Relaxed structures from a DFT study of the reaction Si-C + H2 → Si-H + H-C of one molecule with one Si-C bond in amorphous SiBCN with 8% H (modelled as Si28B24N54C8H10)

They can include metastable forms, forms that only their symmetry keeps from distorting, and reference structures, such as a clean host or a free molecule. Many lattices were held, and may come from another functional. Learned potentials proposed many of the starting structures, and made any amorphous part.

A cell of the film after the reaction (24 B, 8 C, 12 H, 54 N and 28 Si atoms), relaxed in r2SCAN+rVV10:
126
Lattice="11.104 -0.0794 -0.009 -0.0814 11.1302 0.3757 -0.0096 0.3697 10.8631" pbc="T T T"
N 5.61 5.52 0.224
N 11.044 7.142 0.237
Si 5.93 3.857 0.305
N 3.893 10.315 0.529
N 9.186 8.924 0.581
B 8.149 7.862 0.688
N 10.722 3.22 0.772
H 1.833 8.791 0.838
N 2.202 4.576 0.905
H 5.421 5.873 1.173
Si 5.715 8.393 1.208
N 11.011 10.341 1.196
B 9.543 10.144 1.318
C 2.131 1.68 1.441
Si 3.89 2.279 1.421
B 2.223 5.949 1.353
B 4.891 10.914 1.431
Si 1.241 3.287 1.488
N 7.151 7.549 1.744
Si 2.914 9.312 1.65
N 9 0.044 1.777
Si 10.756 6.455 1.81
N 4.689 0.878 1.898
N 6.153 3.435 1.921
B 9.943 3.608 1.945
C 6.042 10.043 1.904
N 9.601 5.008 2.18
N 1.308 6.356 2.417
C 4.24 8.286 2.407
B 0.527 10.016 2.433
B 5.062 4.264 2.694
N 3.924 3.394 2.791
N 9.965 7.514 2.8
N 1.947 10.141 2.811
Si 7.405 10.751 2.868
Si 2.074 0.617 2.988
B 6.989 2.861 2.961
N 9.901 2.623 3.148
N 5.189 5.558 3.067
B 5.045 9.477 3.071
B 8.498 5.1 3.209
Si 10.048 0.139 3.3
N 1.142 3.399 3.303
B 9.612 8.797 3.347
B 0.168 2.344 3.441
Si 7.335 7.504 3.529
N 10.671 9.707 3.513
Si 4.954 0.741 3.617
N 0.471 0.999 3.623
C 6.807 1.272 3.581
N 7.827 3.867 3.615
Si 4.418 6.901 3.646
B 1.511 6.609 3.819
C 8.167 9.097 3.853
Si 2.786 3.011 3.985
B 9.857 6.646 3.963
N 3.239 1.286 4.143
N 8.443 6.234 4.134
N 5.857 7.629 4.444
N 4.909 10.152 4.373
N 2.849 6.627 4.527
N 8.94 0.124 4.633
Si 9.115 3.166 4.601
B 7.859 1.146 4.74
C 0.163 6.424 4.656
H 5.986 3.972 4.991
B 8.141 9.97 5.107
Si 0.643 4.63 5.182
N 2.333 3.958 5.344
Si 5.678 9 5.466
N 8.17 2.2 5.673
N 10.256 3.861 5.688
N 5.96 3.524 5.913
Si 2.9 5.491 5.851
H 0.724 9.256 6.124
N 7.125 9.732 6.085
B 7.347 3.189 6.332
Si 0.153 6.973 6.473
N 4.4 5.395 6.609
N 1.231 5.575 6.794
N 4.855 8.328 6.784
B 5.091 4.088 6.873
H 8.925 6.73 6.888
N 0.713 8.591 6.899
H 7.086 10.242 6.964
Si 9.666 4.529 7.24
N 9.791 6.272 7.177
H 4.136 8.878 7.251
N 7.998 4.033 7.366
Si 4.949 6.768 7.529
H 4.517 1.097 7.786
B 1.061 4.839 8.117
N 5.34 3.585 8.233
N 6.358 6.247 8.424
N 10.89 4.117 8.473
Si 6.793 4.52 8.54
N 3.723 7.109 8.645
Si 1.173 8.962 8.555
N 4.259 1.292 8.754
B 2.474 6.493 8.754
N 2.279 5.061 8.855
N 1.254 7.306 9.018
N 2.817 9.641 9.058
B 4.662 2.636 9.163
H 8.542 7.623 9.546
N -0.057 9.677 9.618
H 9.36 1.352 9.655
N 10.375 1.446 9.65
N 1.794 0.632 9.949
Si 10.989 3.062 9.916
Si 3.736 8.327 9.871
Si 3.2 11.14 9.886
Si 6.351 6.975 10.025
N 1.57 2.993 10.106
N 7.272 3.988 10.098
Si 2.75 4.225 10.258
B 1.214 7.3 10.449
N 7.981 7.414 10.371
N 5.399 8.436 10.357
Si 0.145 11.225 10.407
H 8.101 4.439 10.496
C 4.36 3.317 10.592
H 3.298 6.422 10.603
B 10.404 8.772 10.689
B 1.875 1.776 10.822
C 2.706 7.212 11.071

A cell of the film with the gas or its products, at a minimum along the reaction's path (24 B, 8 C, 12 H, 54 N and 28 Si atoms), relaxed in r2SCAN+rVV10:
126
Lattice="10.8446 0.0363 -0.2325 0.0377 11.1321 0.0623 -0.2344 0.0622 10.9848" pbc="T T T"
N 6.325 0.472 0.092
N 4.64 4.098 0.129
H 8.837 0.975 0.213
N 8.094 6.853 0.188
B 2.262 7.245 0.298
N 4.148 1.29 0.411
Si 3.45 2.848 0.395
N 3.684 7.689 0.526
N 8.456 1.84 0.588
C 7.409 4.071 0.575
H 0.267 7.731 0.772
B 5.872 4.581 0.882
N 1.222 8.046 0.942
C 1.361 11.093 1.042
B 6.302 9.033 1.321
Si 5.319 0.389 1.478
Si 7.348 6.704 1.706
N 5.819 5.745 1.767
N 5.16 9.816 1.777
N 2.678 2.629 2.014
B 8.159 4.282 2.029
Si 1.278 9.466 1.963
Si 1.618 1.291 2.112
Si 4.004 8.531 2.104
Si 7.843 1.661 2.202
N 7.047 8.291 2.309
N 8.663 0.255 2.62
N 8.307 5.627 2.586
N 6.178 1.208 2.678
H 2.803 5.173 2.803
N 2.735 9.354 2.848
N 8.448 3.158 2.923
H 8.102 10.63 3.002
N 0.051 9.648 3.139
Si 10.196 0.093 3.275
N 0.421 1.459 3.319
N 3.59 4.741 3.288
Si 4.955 5.749 3.257
N 4.462 7.39 3.377
Si 3.347 3.087 3.61
B 6.796 8.34 3.745
Si 7.738 5.771 4.186
B 2.89 9.975 4.209
Si 5.427 0.905 4.254
C 3.706 0.121 4.493
B 0.718 2.314 4.483
N 4.779 2.577 4.505
N 6.114 5.118 4.45
N 5.786 9.048 4.541
Si 8.837 3.322 4.638
N 7.488 7.404 4.556
B 4.712 8.104 4.642
N 2.11 2.625 4.758
Si 0.146 9.242 4.866
H 10.509 6.993 5.004
N 8.977 5.017 5.05
C 10.082 10.864 5.093
N 10.477 2.73 5.244
Si 5.852 3.665 5.35
N 10.175 7.917 5.262
C 1.9 9.111 5.318
N 6.801 11.125 5.315
N 7.37 2.821 5.37
H 7.071 7.431 5.486
H 2.708 4.054 5.714
B 6.162 9.86 5.66
Si 2.854 1.305 5.762
N 4.039 7.893 5.877
Si 8.478 10.843 5.887
B 2.59 7.872 6.033
H 7.428 2.166 6.138
N 1.472 0.377 6.336
N 2.972 4.881 6.255
B 9.167 7.963 6.26
Si 10.636 0.973 6.375
B 2.102 10.167 6.429
B 9.005 5.329 6.452
N 8.544 9.237 6.64
N 8.92 0.915 7.013
N 5.17 3.815 6.99
B 1.925 5.58 6.968
N 8.819 6.675 6.966
N 5.968 9.406 7.081
Si -0.086 3.533 7.236
N 2.205 7.004 7.21
N 9.181 4.123 7.276
B 3.972 4.633 7.261
Si 4.419 8.783 7.323
N 3.177 9.975 7.367
C 3.476 1.811 7.547
B 4.98 2.45 7.511
H 5.779 0.616 7.571
N 6.124 1.57 7.679
N 0.969 4.799 7.795
N 0.371 2.093 7.926
Si 7.494 9.303 7.945
B 3.268 6.775 8.235
Si 7.771 1.297 8.267
B 8.259 6.648 8.287
Si 3.364 0.123 8.357
B 8.433 4.041 8.505
H 0.515 8.535 8.543
Si 1.899 2.074 8.685
C 3.561 5.269 8.709
N 4.123 7.842 8.714
H 0.038 9.057 8.794
N 7.782 7.894 8.9
N 8.043 5.361 8.958
N 7.58 10.737 8.957
N 8.081 2.794 9.228
N 1.985 0.45 9.386
Si 1.917 4.84 9.355
N 4.705 10.982 9.409
N 2.05 3.203 10.032
B 4.486 5.072 9.959
Si 6.25 10.45 9.992
N 5.552 6.048 10.099
Si 4.774 7.628 10.296
B 7.393 7.938 10.284
B 4.802 0.776 10.43
Si 7.19 5.55 10.389
N 1.516 6.117 10.515
B 1.593 0.189 10.645
B 7.784 2.905 10.701
H 0.501 6.108 10.652
C 6.197 8.799 10.753

A cell of the film with the gas or its products, at a minimum along the reaction's path (24 B, 8 C, 12 H, 54 N and 28 Si atoms), relaxed in r2SCAN+rVV10:
126
Lattice="10.8446 0.0363 -0.2325 0.0377 11.1321 0.0623 -0.2344 0.0622 10.9848" pbc="T T T"
N 6.214 0.821 -0.005
N 4.546 4.051 0.079
C 7.23 9.298 0.076
H 8.897 1.047 0.204
N 7.951 6.88 0.21
N 3.952 1.2 0.343
Si 3.339 2.803 0.344
B 2.012 7.137 0.32
C 7.314 4.092 0.546
N 3.431 7.533 0.53
N 8.47 1.892 0.579
B 5.776 4.557 0.848
H 0.036 7.704 0.827
N 1.008 7.987 0.944
C 1.257 11.07 0.976
Si 5.24 0.437 1.392
B 6.53 9.221 1.458
N 5.184 9.805 1.641
N 5.708 5.743 1.713
Si 7.239 6.718 1.73
Si 1.176 9.443 1.902
N 2.587 2.603 1.968
B 8.052 4.308 2.02
Si 3.954 8.518 2.008
Si 1.524 1.262 2.061
Si 7.78 1.687 2.165
N 7.004 8.262 2.424
N 8.563 0.272 2.618
N 6.098 1.202 2.631
N 8.184 5.64 2.607
H 2.7 5.14 2.725
N 2.677 9.357 2.74
N 8.355 3.183 2.901
N -0.025 9.654 3.096
H 7.988 10.712 3.103
Si 10.115 0.092 3.235
N 3.48 4.728 3.235
Si 4.84 5.742 3.206
N 0.327 1.46 3.266
N 4.381 7.396 3.317
Si 3.252 3.068 3.56
B 6.69 8.305 3.828
B 2.811 9.957 4.12
Si 5.332 0.884 4.202
Si 7.611 5.771 4.209
C 3.618 0.103 4.415
B 0.628 2.314 4.434
N 5.986 5.107 4.404
N 4.68 2.555 4.462
N 5.661 9.065 4.533
Si 8.74 3.336 4.616
B 4.602 8.099 4.593
N 2.026 2.591 4.712
N 7.344 7.377 4.674
Si 0.065 9.232 4.817
H 10.39 6.993 4.968
C 10.008 10.85 5.048
N 8.861 5.026 5.061
N 10.391 2.751 5.193
N 10.067 7.923 5.214
C 1.83 9.092 5.243
N 7.263 2.834 5.327
Si 5.736 3.66 5.306
N 6.704 11.109 5.308
H 6.886 7.367 5.585
Si 2.789 1.273 5.709
H 2.581 3.968 5.661
B 6.071 9.841 5.672
N 3.94 7.835 5.826
Si 8.403 10.859 5.848
B 2.482 7.825 5.943
H 7.279 2.106 6.024
N 2.828 4.8 6.204
B 9.071 7.987 6.231
N 1.411 0.346 6.277
Si 10.58 0.952 6.308
B 2.057 10.145 6.369
B 8.911 5.357 6.46
N 8.487 9.277 6.631
N 8.859 0.999 6.889
N 5.054 3.82 6.943
B 1.765 5.51 6.88
Si 10.644 3.528 6.971
N 8.732 6.713 6.977
N 2.018 6.935 7.068
N 5.911 9.336 7.087
B 3.826 4.585 7.213
N 9.089 4.15 7.279
Si 4.335 8.716 7.271
N 3.15 9.964 7.294
C 3.431 1.758 7.515
B 4.9 2.455 7.466
H 5.755 0.652 7.559
N 6.066 1.619 7.628
N 0.841 4.751 7.756
N 0.307 2.048 7.867
Si 7.457 9.367 7.952
B 3.05 6.689 8.106
Si 7.744 1.411 8.156
Si 3.393 0.062 8.338
B 8.192 6.72 8.31
B 8.352 4.105 8.51
Si 1.839 1.996 8.63
N 3.879 7.739 8.588
C 3.391 5.21 8.666
N 7.603 10.89 8.826
N 7.963 5.429 8.969
N 7.799 8 8.964
N 8.019 2.848 9.206
N 1.97 0.372 9.332
Si 1.756 4.772 9.318
N 4.754 10.896 9.411
B 4.364 5.02 9.9
N 1.94 3.133 9.985
N 5.405 6.041 10.021
Si 6.46 10.743 10.048
Si 4.367 7.451 10.19
B 4.683 0.795 10.351
Si 7.053 5.613 10.368
B 7.671 8.137 10.409
H 4.928 8.735 10.441
N 1.294 6.027 10.49
B 1.569 0.158 10.605
H 0.272 6.03 10.554
B 7.731 2.933 10.685
H 6.077 8.801 10.707

A cell of the film after the reaction (24 B, 8 C, 12 H, 54 N and 28 Si atoms), relaxed in r2SCAN+rVV10:
126
Lattice="10.8446 0.0363 -0.2325 0.0377 11.1321 0.0623 -0.2344 0.0622 10.9848" pbc="T T T"
N 6.19 0.819 -0.039
N 4.528 4.017 0.082
H 8.91 1.044 0.2
N 7.856 6.887 0.189
C 7.415 9.417 0.151
N 3.926 1.179 0.341
Si 3.321 2.787 0.347
B 2.09 7.18 0.289
H 8.356 9.928 0.433
N 3.511 7.607 0.485
N 8.465 1.877 0.577
C 7.307 4.072 0.551
B 5.755 4.546 0.834
H 0.108 7.704 0.798
N 1.073 8.008 0.927
C 1.222 11.079 0.974
Si 5.242 0.442 1.375
B 6.519 9.211 1.425
N 5.195 9.809 1.613
N 5.675 5.723 1.71
Si 7.19 6.7 1.721
Si 1.193 9.455 1.907
N 2.573 2.593 1.972
B 8.039 4.298 2.019
Si 3.973 8.537 2.001
Si 1.494 1.269 2.055
Si 7.781 1.684 2.166
N 6.966 8.245 2.402
N 8.56 0.266 2.626
N 6.096 1.204 2.618
N 8.159 5.638 2.595
H 2.679 5.126 2.72
N 2.696 9.381 2.737
N 8.354 3.18 2.903
N -0.019 9.646 3.098
H 7.977 10.728 3.136
Si 10.113 0.084 3.242
N 3.458 4.721 3.239
Si 4.817 5.736 3.206
N 0.317 1.458 3.274
N 4.362 7.394 3.312
Si 3.24 3.061 3.564
B 6.669 8.306 3.807
B 2.819 9.96 4.128
Si 5.33 0.888 4.194
Si 7.597 5.778 4.201
C 3.623 0.101 4.437
B 0.62 2.314 4.442
N 4.679 2.556 4.448
N 5.972 5.112 4.405
N 5.644 9.073 4.508
Si 8.732 3.341 4.618
B 4.592 8.098 4.586
N 2.02 2.586 4.723
N 7.336 7.388 4.657
Si 0.066 9.221 4.823
H 10.38 6.984 4.976
N 8.846 5.034 5.058
C 10.008 10.842 5.053
N 10.384 2.761 5.192
N 10.066 7.916 5.227
C 1.831 9.084 5.245
N 7.255 2.838 5.328
Si 5.727 3.661 5.3
N 6.712 11.109 5.285
H 6.887 7.386 5.573
B 6.058 9.852 5.645
Si 2.781 1.265 5.718
H 2.558 4.002 5.656
N 3.947 7.833 5.829
Si 8.401 10.854 5.849
H 7.271 2.109 6.024
B 2.493 7.831 5.967
N 2.816 4.83 6.201
B 9.061 7.984 6.237
N 1.403 0.337 6.287
Si 10.574 0.951 6.315
B 2.046 10.133 6.374
B 8.895 5.36 6.46
N 8.482 9.273 6.636
N 8.852 0.992 6.895
N 5.034 3.811 6.932
B 1.773 5.54 6.908
Si 10.644 3.543 6.967
N 8.706 6.715 6.981
N 2.058 6.962 7.124
N 5.899 9.358 7.054
B 3.816 4.592 7.205
N 9.083 4.148 7.272
Si 4.342 8.717 7.274
N 3.126 9.937 7.31
C 3.421 1.744 7.526
B 4.883 2.448 7.463
H 5.737 0.644 7.551
N 6.048 1.612 7.623
N 0.834 4.775 7.762
N 0.304 2.06 7.86
Si 7.427 9.366 7.936
Si 7.724 1.399 8.155
B 3.103 6.709 8.151
B 8.153 6.718 8.312
Si 3.405 11.172 8.409
B 8.355 4.097 8.508
Si 1.829 1.997 8.632
N 3.967 7.753 8.627
C 3.398 5.204 8.662
N 7.562 10.88 8.811
N 7.975 5.421 8.976
N 7.711 7.994 8.956
N 8.011 2.838 9.203
N 1.943 0.37 9.333
Si 1.764 4.783 9.319
N 4.713 10.839 9.429
B 4.353 4.97 9.893
N 1.927 3.137 9.984
N 5.406 5.95 10.011
Si 6.416 10.706 10.038
Si 4.518 7.452 10.215
B 4.652 0.771 10.345
Si 7.047 5.571 10.364
B 7.55 8.138 10.399
N 1.353 6.047 10.5
B 1.542 0.16 10.606
H 0.336 6.039 10.621
H 5.475 8.453 10.572
B 7.721 2.918 10.684
